Relaxed structures: amorphous Al74Sr15Zr11 oxide

A learned potential made each cell by melting and quenching, and DFT then relaxed it at 0 K.

A cell of the glass, with its volume free (Al30O59Sr6Zr4), relaxed in r2SCAN+rVV10:
99
Lattice="10.6606 0 0 0 10.6606 0 0 0 10.6606" pbc="T T T"
O 5.138 7.956 0.002
Al 2.72 1.416 0.077
O 8.82 4.797 0.074
O 3.531 5.627 0.372
O 2.297 8.175 0.376
O 0.834 4.87 0.47
O 7.696 8.234 0.539
O 2.745 3.083 0.791
O 6.424 5.521 0.75
O 3.552 0.121 0.919
O 9.053 0.214 0.868
Al 7.662 1.444 1.067
Al 6.332 7.28 1.105
Al 0.013 0.852 1.335
O 6.429 0.223 1.368
O 10.489 2.651 1.43
Zr 4.814 4.332 1.545
Al 4.873 0.658 1.989
Zr 2.559 9.164 2.11
O 5.012 2.384 2.266
O 7.674 2.62 2.316
O 9.805 7.202 2.259
Zr 1.484 3.746 2.544
Sr 8.639 4.891 2.487
O 1.077 10.628 2.454
O 6.387 7.261 2.838
O 3.931 7.824 2.8
Sr 8.318 8.986 2.914
O 3.241 4.863 3.002
O 6.168 4.512 3.223
O 4.172 10.455 3.33
Al 6.339 2.711 3.539
O 0.455 5.106 3.543
O 1.599 7.775 3.459
Al 0.121 6.845 3.608
O 1.432 2.308 3.755
O 9.642 0.061 3.902
Al 5.272 8.237 3.941
Al 0.627 0.801 4.3
Zr 3.049 6.523 4.272
Al 6.476 5.828 4.367
O 8.143 6.276 4.501
O 6.611 9.166 4.561
O 7.281 1.765 4.816
O 5.012 2.706 4.849
O 4.975 6.597 4.841
Al 3.864 10.533 5.059
Al 8.779 0.876 5.227
O 2.09 0.108 5.256
O 4.076 8.803 5.252
O 10.602 6.944 5.384
O 10.287 1.644 5.64
Al 4.66 4.05 5.921
O 6.337 4.752 5.917
Al 9.009 6.422 5.987
O 3.123 4.87 6.077
O 5.264 0.334 6.176
Al 6.023 1.922 6.168
Al 6.505 9.636 6.206
O 2.51 7.234 6.286
O 8.138 10.352 6.499
Sr 0.582 3.532 6.631
O 9.071 4.8 6.657
Al 0.82 7.53 6.8
O 8.69 7.776 7.038
Al 3.941 8.244 6.998
Al 1.744 10.45 6.991
Al 7.527 4.167 7.142
O 0.397 9.241 7.064
O 4.956 2.988 7.309
O 7.423 2.352 7.35
O 5.694 8.584 7.37
Al 2.688 5.799 7.623
Al 9.331 9.445 7.626
O 1.491 1.326 7.691
O 3.094 9.615 7.681
O 0.99 6.259 8.037
O 9.551 0.579 8.479
O 3.748 6.985 8.48
O 7.031 4.879 8.624
Al 7.988 1.364 8.712
O 2.931 4.305 8.745
Sr 7.063 7.234 8.776
Al 0.347 1.401 8.939
Al 4.348 3.129 8.915
O 10.635 3.084 9.124
O 9.334 8.797 9.299
O 7.183 10.562 9.3
O 3.726 1.597 9.374
Sr 4.83 10.141 9.357
O 7.818 2.398 10.189
Al 7.151 4.215 10.225
O 5.372 3.56 10.315
Al 3.62 7.217 10.28
Al 2.353 4.5 10.393
Al 8.279 9.668 10.375
O 1.045 0.862 10.506
Al 10.179 3.732 10.644
Sr 10.483 7.085 10.574

A cell of the glass, with its volume free (Al30O61Sr6Zr5), relaxed in r2SCAN+rVV10:
102
Lattice="10.704 0 0 0 10.704 0 0 0 10.704" pbc="T T T"
O 3.618 2.088 0.114
O 3.008 5.279 0.063
O 1.185 3.604 0.185
O 5.62 5.713 0.153
Al 3.199 9.399 0.242
Al 6.255 9.523 0.243
Al 1.94 2.01 0.534
Sr 9.498 4.148 0.47
O 8.853 6.67 0.503
Al 7.48 1.491 0.709
O 3.424 7.829 0.929
Al 10.242 7.567 0.987
O 6.197 7.986 1.037
Al 1.692 5.02 1.16
Sr 5.148 3.683 1.254
O 7.177 10.601 1.287
O 0.694 6.388 1.73
O 2.589 10.181 1.685
Sr 10.574 0.108 1.801
O 7.364 2.657 1.968
O 1.843 1.766 2.312
O 9.937 8.538 2.417
O 10.123 2.655 2.639
Al 5.66 8.249 2.685
O 5.124 9.974 2.753
Al 3.561 0.46 2.902
O 1.543 4.463 2.875
Al 6.95 10.503 3.128
Al 8.553 2.267 3.244
O 9.189 6.046 3.24
Sr 2.447 8.185 3.182
O 8.682 0.509 3.315
O 4.353 2.049 3.253
Al 0.984 2.846 3.445
O 4.615 7.114 3.437
Al 0.219 5.603 3.511
Al 8.757 7.78 3.513
O 7.244 8.72 3.461
O 5.257 4.196 3.735
Al 5.984 2.567 4.305
O 6.515 0.876 4.478
Al 3.663 3.316 4.49
O 7.729 3.272 4.45
Al 8.395 4.95 4.519
Al 5.087 5.812 4.515
O 7.001 6.093 4.512
O 3.096 10.53 4.467
O 10.204 4.362 4.641
O 1.026 6.635 4.842
O 2.017 2.623 4.955
O 3.343 5.021 4.997
O 0.686 9.37 5.042
O 9.166 7.829 5.278
Sr 9.103 0.043 5.672
O 4.821 2.68 5.738
Al 0.135 7.916 5.801
Al 2.139 10.001 5.783
Al 2.018 5.592 5.946
O 10.343 2.126 6.048
O 5.199 6.55 6.148
Sr 5.206 10.506 6.291
Al 10.006 3.867 6.418
O 8.54 5.145 6.402
Zr 7.293 7.005 6.369
Al 1.317 2.076 6.584
O 3.22 8.929 6.634
O 7.093 8.918 6.644
O 0.881 4.614 6.851
O 1.508 0.353 7.046
O 2.711 6.282 7.42
Al 4.93 2.925 7.473
O 0.689 8.015 7.53
O 7.349 0.381 7.701
O 6.646 3.225 7.724
Al 4.667 5.994 7.741
O 9.203 3.389 7.991
Al 7.749 4.592 8.005
Al 2.793 7.988 8.029
O 4.494 1.363 8.104
O 4.095 4.333 8.132
O 6.527 6.014 8.077
O 1.746 2.681 8.186
O 8.72 7.477 8.224
Al 7.992 9.345 8.153
O 9.589 10.175 8.161
Zr 7.982 1.91 8.67
Zr 1.93 4.501 8.819
Al 10.374 7.293 8.863
Zr 0.729 10.262 8.872
O 4.252 7.254 8.985
O 2.419 9.171 9.343
O 0.405 5.781 9.381
O 7.115 8.914 9.586
O 7.86 4.77 9.737
Al 4.68 1.181 9.798
Zr 7.208 6.712 10.119
O 6.308 1.821 10.158
O 10.656 8.497 10.217
O 1.012 0.759 10.384
O 4.712 10.222 10.436
O 8.921 1.669 10.481
Al 4.152 6.615 10.657

A cell of the glass, with its volume free (Al30O59Sr6Zr4), relaxed in r2SCAN+rVV10:
99
Lattice="10.7166 0 0 0 10.7166 0 0 0 10.7166" pbc="T T T"
O 3.304 7.424 0.038
Zr 7.151 9.594 0.158
O 10.398 3.925 0.298
O 1.15 6.14 0.295
Al 10.565 1.93 0.553
Al 10.133 9.519 0.611
O 7.835 4.767 0.755
O 5.211 5.632 0.79
O 8.71 8.2 0.77
O 6.242 0.857 0.857
Al 4.216 4.152 0.858
Al 1.275 4.405 0.886
Al 2.224 0.499 1.037
O 0.392 0.281 1.129
O 1.544 2.493 1.079
Al 4.625 7.226 1.209
O 5.619 8.626 1.152
O 8.993 2.219 1.394
Al 9.127 4.059 1.63
Zr 1.712 7.692 1.645
O 2.477 9.487 1.625
Al 7.549 1.382 1.931
O 9.801 5.899 2.118
O 10.625 8.669 2.188
O 7.962 10.388 2.239
Al 9.243 7.526 2.28
O 3.988 3.529 2.48
O 2.898 1.066 2.596
O 1.432 4.442 2.633
O 3.617 7.105 2.655
Al 2.263 2.737 2.805
Sr 4.681 10.265 2.81
O 6.884 2.446 3.178
O 9.372 3.963 3.427
Al 0.067 5.195 3.523
O 1.086 6.879 3.503
Al 5.37 3.314 3.598
O 8.004 7.734 3.555
O 6.39 4.803 3.748
Al 7.948 9.599 3.785
Sr 0.985 10.544 3.778
O 1.309 2.401 4.215
Al 7.871 3.792 4.329
Al 6.93 6.402 4.315
Al 3.718 7.393 4.392
O 6.422 9.892 4.562
O 5.484 7.382 4.69
O 3.048 9.003 4.694
O 9.356 10.128 4.684
O 4.816 2.522 5.041
Al 1.056 6.988 5.213
O 0.007 5.563 5.366
O 8.027 5.602 5.427
O 2.735 6.514 5.643
O 7.969 2.805 5.719
Al 1.546 2.2 5.889
Al 6.036 8.696 5.874
O 2.392 0.683 6.045
O 0.237 8.286 6.02
Al 9.512 9.365 6.217
Al 3.134 9.87 6.27
Sr 6.524 0.934 6.48
Al 4.29 3.112 6.58
O 4.728 4.824 6.595
Al 9.365 5.61 6.564
O 7.786 9.001 6.586
O 2.531 3.611 6.748
O 4.83 9.68 6.688
O 0.063 2.191 6.753
Al 9.126 2.699 6.999
Al 2.995 5.459 7.055
O 6.115 7.289 7.159
O 9.467 4.304 7.703
O 9.268 7.027 7.714
O 2.411 9.014 7.685
Al 5.559 5.754 7.811
O 10.115 9.894 7.794
O 4.871 2.165 7.921
Al 7.659 7.795 7.891
O 8.379 1.439 7.963
O 1.533 6.145 8.234
Zr 0.698 8.281 8.203
O 3.944 6.088 8.54
Sr 0.873 3.49 8.641
Al 9.549 0.525 8.838
O 6.771 5.274 8.918
Sr 4.52 8.717 8.967
O 6.093 10.508 9.253
O 7.142 8.11 9.475
O 10.704 1.586 9.564
Zr 5.091 1.392 9.824
Al 2.586 6.11 9.798
Sr 9.308 6.135 10.087
O 0.45 8.591 10.145
O 8.965 10.436 10.294
O 3.378 0.654 10.406
Al 6.452 4.747 10.518
O 5.419 3.306 10.628
O 2.803 4.438 10.557

A cell of the glass, with its volume free (Al30O61Sr6Zr5), relaxed in r2SCAN+rVV10:
102
Lattice="10.944 0 0 0 10.944 0 0 0 10.944" pbc="T T T"
O 3.933 2.188 0.066
Zr 6.039 9.356 0.133
O 9.945 10.791 0.242
O 8.832 3.867 0.42
Al 7.125 3.662 0.481
O 4.196 10.518 0.683
Al 5.206 6.128 0.964
O 10.906 6.341 1.116
Al 0.534 10.74 1.136
O 6.445 2.176 1.171
O 9.032 8.647 1.176
O 1.694 9.274 1.204
O 1.689 1.086 1.316
Al 3.436 1.057 1.291
O 6.463 4.979 1.386
O 5.99 7.694 1.405
Al 10.209 4.635 1.463
O 6.968 10.48 1.485
Al 8.867 10.316 1.926
Al 9.742 7.33 2.082
O 8.977 5.731 2.388
O 4.228 6.066 2.406
Al 6.832 1.054 2.453
O 8.563 1.166 2.613
O 10.565 10.433 2.574
O 10.586 3.474 2.769
O 4.009 1.418 2.887
Al 7.434 5.141 2.858
Al 2.242 8.885 2.869
O 3.958 8.816 2.991
Zr 5.455 7.711 3.516
O 7.457 3.551 3.576
O 1.863 7.267 3.566
O 8.343 9.687 3.56
Sr 1.66 2.092 3.703
Al 3.056 5.976 3.656
O 10.25 7.879 3.683
Zr 9.258 2.535 3.945
O 1.639 10.077 4.018
O 2.338 4.495 4.135
O 6.787 6.182 4.073
O 6.312 0.656 4.167
Al 4.54 0.956 4.468
Zr 10.312 9.936 4.48
O 10.513 1.076 4.762
Al 0.529 7.16 4.769
Al 7.288 10.166 4.838
O 4.256 6.464 4.955
O 10.751 5.577 5.089
O 6.011 8.94 5.097
Sr 5.459 4.107 5.166
O 3.918 10.527 5.273
O 3.921 2.245 5.495
Al 1.278 4.758 5.555
Al 2.282 9.77 5.647
O 0.58 8.651 5.749
O 8.938 3.054 5.9
Sr 8.556 5.933 5.854
O 8.689 10.168 5.958
O 1.395 3.228 6.338
O 1.881 6.249 6.294
Al 3.484 6.845 6.512
Al 4.882 9.606 6.48
O 3.364 8.585 6.581
Al 3.027 2.786 6.929
O 1.598 10.741 6.941
O 6.947 4.514 7.144
Sr 10.651 1.442 7.227
O 6.713 1.731 7.317
Al 7.9 2.982 7.321
O 6.522 9.838 7.378
O 8.522 7.662 7.516
Al 8.278 9.407 7.529
O 4.081 4.007 7.643
O 4.347 10.844 7.812
O 4.338 6.604 8.04
Al 6.012 0.412 8.137
Sr 0.64 8.625 8.133
Al 2.681 0.212 8.273
O 2.447 1.923 8.367
O 9.123 2.877 8.6
O 9.514 10.094 8.577
Zr 5.674 4.977 8.662
O 9.677 5.627 9.185
Al 8.478 7.046 9.191
O 6.999 6.134 9.562
O 1.749 6.645 9.597
Al 3.486 6.86 9.581
O 2.077 10.154 9.571
Al 9.658 3.981 9.791
O 6.112 0.374 9.873
O 6.244 3.364 9.901
O 10.103 7.839 9.889
O 7.601 8.792 9.892
Sr 2.485 3.708 9.994
Al 0.12 6.302 10.278
Al 9.308 9.396 10.295
O 4.109 8.293 10.368
O 4.322 5.559 10.473
Al 5.563 1.852 10.603
O 0.242 4.295 10.701
Al 2.956 9.506 10.907

A cell of the glass, with its volume free (Al30O59Sr6Zr4), relaxed in r2SCAN+rVV10:
99
Lattice="10.7993 0 0 0 10.7993 0 0 0 10.7993" pbc="T T T"
Al 7.5 4.531 0.01
O 3.221 6.104 0.037
O 5.72 7.332 0.154
Al 8.893 9.695 0.19
O 10.796 6.675 0.35
O 8.309 0.477 0.477
O 3.381 8.859 0.501
Al 9.396 1.823 0.552
O 8.594 3.361 0.651
Al 4.115 7.282 0.883
O 1.424 4.189 1.02
O 7.846 5.895 1.139
Al 7.336 7.627 1.053
Al 3.743 10.431 1.375
Al 0.719 5.701 1.558
O 10.672 1.504 1.705
O 8.972 8.747 1.696
Sr 0.666 9.002 1.815
O 5.379 10.666 1.88
Zr 0.935 2.921 2.476
Al 8.705 5.377 2.595
O 6.729 8.113 2.622
O 2.568 10.219 2.64
O 2.818 2.349 2.731
O 10.361 4.859 2.657
O 1.387 6.877 2.701
O 4.181 6.942 2.653
Al 8.469 8.677 3.431
Al 5.866 10.756 3.549
O 6.978 1.405 3.629
Al 2.772 6.436 3.629
O 8.63 6.832 3.713
Al 5.406 7.737 3.671
O 7.624 4.598 3.752
O 2.556 4.747 4.01
Al 3.905 2.44 4.106
Al 6.944 3.058 4.248
O 10.066 8.972 4.231
Al 3.188 10.26 4.245
O 4.713 9.227 4.295
O 7.404 9.88 4.344
O 4.39 0.779 4.402
O 5.262 3.478 4.353
O 0.372 2.928 4.514
Al 7.562 6.005 4.911
Al 7.961 0.707 5.036
Sr 10.705 6.563 5.003
O 5.988 6.751 4.997
O 9.752 0.589 5.244
Al 1.704 3.822 5.206
O 2.866 7.208 5.216
O 1.779 10.071 5.322
O 8.265 2.618 5.383
Al 9.966 2.302 5.634
Al 10.731 9.894 5.627
O 2.947 2.654 5.671
Sr 4.41 5.145 6.084
O 8.518 5.997 6.346
O 6.854 0.705 6.425
O 1.134 4.903 6.375
O 0.377 8.271 6.574
Sr 5.852 9.35 6.634
Zr 2.408 8.48 6.754
O 6.2 3.845 7.09
O 10.51 2.715 7.24
O 3.551 10.19 7.226
Al 6.574 2.138 7.379
Zr 3.13 1.582 7.479
O 10.362 10.327 7.528
Al 0.924 4.192 7.956
Al 8.187 6.503 7.986
O 6.861 7.64 7.99
O 4.942 1.779 8.196
O 3.773 7.679 8.154
Al 10.667 8.721 8.331
O 2.261 3.125 8.381
O 7.788 2.337 8.631
O 4.351 5.084 8.56
O 9.725 7.22 8.628
Al 9.419 2.909 8.65
Al 5.954 4.441 8.742
O 1.876 0.544 8.767
O 1.521 5.767 8.777
O 1.606 8.686 8.754
Al 0.144 0.384 8.983
O 10.203 4.481 8.986
Al 3.188 6.273 9.094
O 7.517 5.306 9.165
O 5.37 9.73 9.243
Zr 3.308 9.823 9.368
Al 10.755 6.083 9.548
Al 6.235 8.247 9.496
O 10.226 1.779 9.754
O 10.378 9.761 10.016
O 5.933 3.762 10.428
O 7.718 8.593 10.37
Sr 6.136 1.083 10.493
Sr 3.38 3.479 10.62
O 3.592 0.612 10.727

A cell of the glass, with its volume free (Al30O61Sr6Zr5), relaxed in r2SCAN+rVV10:
102
Lattice="10.8703 0 0 0 10.8703 0 0 0 10.8703" pbc="T T T"
O 0.553 1.915 0.127
O 5.038 10.123 0.148
Al 7.441 4.351 0.213
O 4.282 2.391 0.334
O 3.702 5.266 0.305
Al 3.853 7.044 0.481
O 9.458 7.191 0.682
O 7.694 10.64 0.702
Al 4.355 0.714 0.885
Al 10.011 5.549 0.954
Al 6.38 9.281 1.042
O 2.102 3.436 1.177
O 2.239 7.279 1.223
O 2.727 0.336 1.318
Al 7.4 1.435 1.279
Al 4.204 3.896 1.448
Al 1.984 5.404 1.382
Al 1.661 1.709 1.536
O 6.001 4.361 1.457
O 5.087 7.8 1.492
O 8.555 4.676 1.815
O 5.754 1.009 1.948
O 0.34 5.521 2.359
O 8.552 1.668 2.549
O 3.155 5.137 2.738
Al 7.066 4.783 2.758
O 6.785 9.112 2.804
Sr 9.135 10.175 2.779
Sr 2.711 9.171 2.941
O 0.974 1.415 3.115
O 4.246 2.902 3.073
Al 5.759 7.712 3.13
Al 5.101 1.405 3.529
Sr 10.167 3.175 3.472
O 7.007 6.436 3.502
O 0.096 8.465 3.54
Al 0.325 6.732 3.614
O 3.754 0.387 3.976
O 6.66 3.755 4.088
Al 3.355 4.054 4.065
O 4.415 7.755 4.26
O 6.328 1.098 4.683
O 9.868 6.123 4.691
O 1.65 6.602 4.825
Zr 2.083 1.034 4.856
Al 8.149 6.688 4.891
O 2.308 3.163 5.089
O 4.311 5.079 5.189
Al 0.212 9.143 5.201
O 1.735 9.946 5.205
Al 7.335 2.367 5.293
Al 3.432 6.691 5.301
O 9.886 10.434 5.28
O 8.86 3.313 5.414
Al 5.947 4.59 5.465
O 8.113 8.125 5.829
O 0.281 1.952 6.032
O 7.235 5.671 6.021
Sr 6.519 10.022 6.129
Al 0.248 6.155 6.204
O 10.805 7.925 6.522
O 6.462 3.347 6.571
Al 8.34 4.425 6.648
O 7.868 1.264 6.716
O 2.779 1.278 6.848
Zr 9.791 0.737 6.934
O 1.355 5.011 6.898
O 3.648 6.948 6.991
Zr 1.546 3.093 7.17
Al 9.183 8.148 7.244
O 9.695 5.553 7.271
O 8.974 9.832 7.689
O 4.875 9.344 7.854
Al 2.338 0.086 8.086
Al 3.538 8.241 8.116
O 8.354 3.709 8.241
O 2.13 9.25 8.321
O 0.7 0.705 8.371
Zr 7.154 2.13 8.573
O 5.371 2.975 8.816
O 0.164 3.407 8.822
Al 9.768 4.564 8.79
Sr 4.764 5.398 8.825
O 6.653 0.13 8.947
O 9.017 7.707 8.943
O 9.089 1.112 9.1
O 2.596 3.297 9.099
O 3.683 0.596 9.234
Al 5.079 10.312 9.265
Al 3.964 2.323 9.499
O 3.785 7.519 9.691
Zr 8.426 9.888 9.71
Al 10.655 0.85 9.865
O 6.819 5.753 10.156
Sr 0.731 8.018 10.175
Al 1.242 3.526 10.313
O 9.131 4.963 10.346
Al 8.142 6.946 10.315
O 10.303 10.106 10.509
O 7.173 8.443 10.552
O 7.401 2.586 10.755
O 0.759 5.213 10.816
